Relaxed surfaces of SmF3 (Pnma)

Miller indices refer to the conventional cell with roughly a = 6.7 Å, b = 7.1 Å, c = 4.4 Å. A slab's termination, or an adsorbate's site, needn't be the most stable one. Unless it was free, the lattice is the bulk crystal's, which may come from another functional.

A (101) slab (36 F and 12 Sm atoms), relaxed in r2SCAN:
48
Lattice="7.0328 0 0 0 7.9689 0 0 0 26.8543" pbc="T T F"
F 5.275 1.086 7.838
F 5.275 5.029 8.368
F 0.379 6.795 8.641
F 3.138 6.795 8.641
Sm 5.275 2.925 9.109
F 0.495 3.536 9.338
F 3.022 3.536 9.338
Sm 5.275 7.179 9.348
Sm 1.758 5.57 9.929
F 3.869 1.167 9.966
F 6.68 1.167 9.966
Sm 1.758 1.879 10.547
F 3.965 5.693 10.792
F 6.584 5.693 10.792
F 1.758 7.538 11.228
F 5.275 3.247 11.366
F 1.758 3.899 11.731
F 5.275 7.691 11.94
F 0.469 1.521 12.448
F 3.048 1.521 12.448
Sm 5.275 5.436 12.699
Sm 5.275 1.726 13.189
F 0.464 5.992 13.252
F 3.052 5.992 13.252
F 3.981 3.652 13.602
F 6.568 3.652 13.602
Sm 1.758 7.918 13.666
Sm 1.758 4.208 14.155
F 3.985 0.154 14.407
F 6.564 0.154 14.407
F 1.758 1.953 14.915
F 5.275 5.745 15.123
F 1.758 6.397 15.489
F 5.275 2.106 15.627
F 0.449 3.952 16.062
F 3.068 3.952 16.062
Sm 5.275 7.765 16.308
F 0.353 0.508 16.888
F 3.164 0.508 16.888
Sm 5.275 4.074 16.925
Sm 1.758 2.465 17.507
F 4.011 6.109 17.516
F 6.538 6.109 17.516
Sm 1.758 6.719 17.745
F 3.895 2.849 18.213
F 6.654 2.849 18.213
F 1.758 4.615 18.486
F 1.758 0.589 19.016

A (010) slab (24 F and 8 Sm atoms), relaxed in r2SCAN:
32
Lattice="4.3833 0 0 0 6.6551 0 0 0 28.612" pbc="T T F"
F 1.636 2.266 7.755
F 0.556 5.593 7.755
Sm 0.356 0.842 9.024
F 3.981 3.204 9.002
Sm 1.836 4.169 9.024
F 2.594 6.532 9.002
F 1.67 2.227 10.369
F 0.521 5.555 10.369
F 3.897 1.079 11.221
F 2.678 4.407 11.221
F 1.859 0.123 12.56
Sm 2.487 2.447 12.55
F 0.332 3.45 12.56
Sm 4.088 5.775 12.55
F 3.928 1.101 13.841
F 2.647 4.428 13.841
F 1.736 2.227 14.771
F 0.455 5.554 14.771
Sm 0.296 0.88 16.062
F 4.051 3.205 16.052
Sm 1.896 4.208 16.062
F 2.524 6.532 16.052
F 1.705 2.248 17.391
F 0.486 5.576 17.391
F 3.862 1.1 18.243
F 2.713 4.428 18.243
F 1.79 0.123 19.61
Sm 2.547 2.486 19.588
F 0.402 3.451 19.61
Sm 4.028 5.813 19.588
F 3.827 1.062 20.857
F 2.748 4.389 20.857

A (210) slab (48 F and 16 Sm atoms), relaxed in r2SCAN:
64
Lattice="4.3833 0 0 0 15.5605 0 0 0 26.8638" pbc="T T F"
F 2.084 7.232 7.766
F 0.107 15.012 7.766
F 3.855 3.764 8.088
F 2.72 11.544 8.088
F 2.301 1.38 8.152
F 4.274 9.16 8.152
Sm 0.138 1.581 8.882
Sm 2.054 9.361 8.882
Sm 2.607 5.44 8.994
Sm 3.968 13.221 8.994
F 1.589 3.463 9.641
F 0.603 11.243 9.641
F 0.395 5.934 9.753
F 1.796 13.714 9.753
F 2.758 7.514 10.177
F 3.817 15.294 10.177
F 1.579 1.031 10.752
F 0.613 8.811 10.752
F 3.935 2.615 10.999
F 2.64 10.395 10.999
F 2.684 5.167 11.258
F 3.891 12.947 11.258
Sm 1.814 3.035 11.931
Sm 4.174 6.945 11.916
Sm 0.377 10.816 11.931
Sm 2.401 14.725 11.916
F 0.448 4.813 12.615
F 1.744 12.593 12.615
F 1.925 7.352 12.83
F 0.267 15.132 12.83
F 2.579 1.158 13.134
F 3.996 8.938 13.134
F 0.387 2.447 13.729
F 1.804 10.227 13.729
F 2.459 4.033 14.033
F 4.116 11.813 14.033
F 3.935 6.572 14.249
F 2.64 14.352 14.249
Sm 4.006 0.57 14.933
Sm 0.21 4.44 14.948
Sm 2.569 8.35 14.933
Sm 1.982 12.221 14.948
F 1.699 6.218 15.606
F 0.492 13.998 15.606
F 1.743 0.99 15.865
F 0.448 8.77 15.865
F 3.77 2.574 16.112
F 2.805 10.354 16.112
F 1.626 3.872 16.686
F 0.566 11.652 16.686
F 3.988 5.451 17.11
F 2.587 13.231 17.11
F 3.78 0.142 17.223
F 2.795 7.923 17.223
Sm 1.776 5.945 17.87
Sm 0.415 13.725 17.87
Sm 2.329 2.024 17.982
Sm 4.245 9.804 17.982
F 0.11 2.225 18.712
F 2.082 10.005 18.712
F 0.528 7.622 18.776
F 1.664 15.402 18.776
F 2.299 4.153 19.098
F 4.276 11.933 19.098
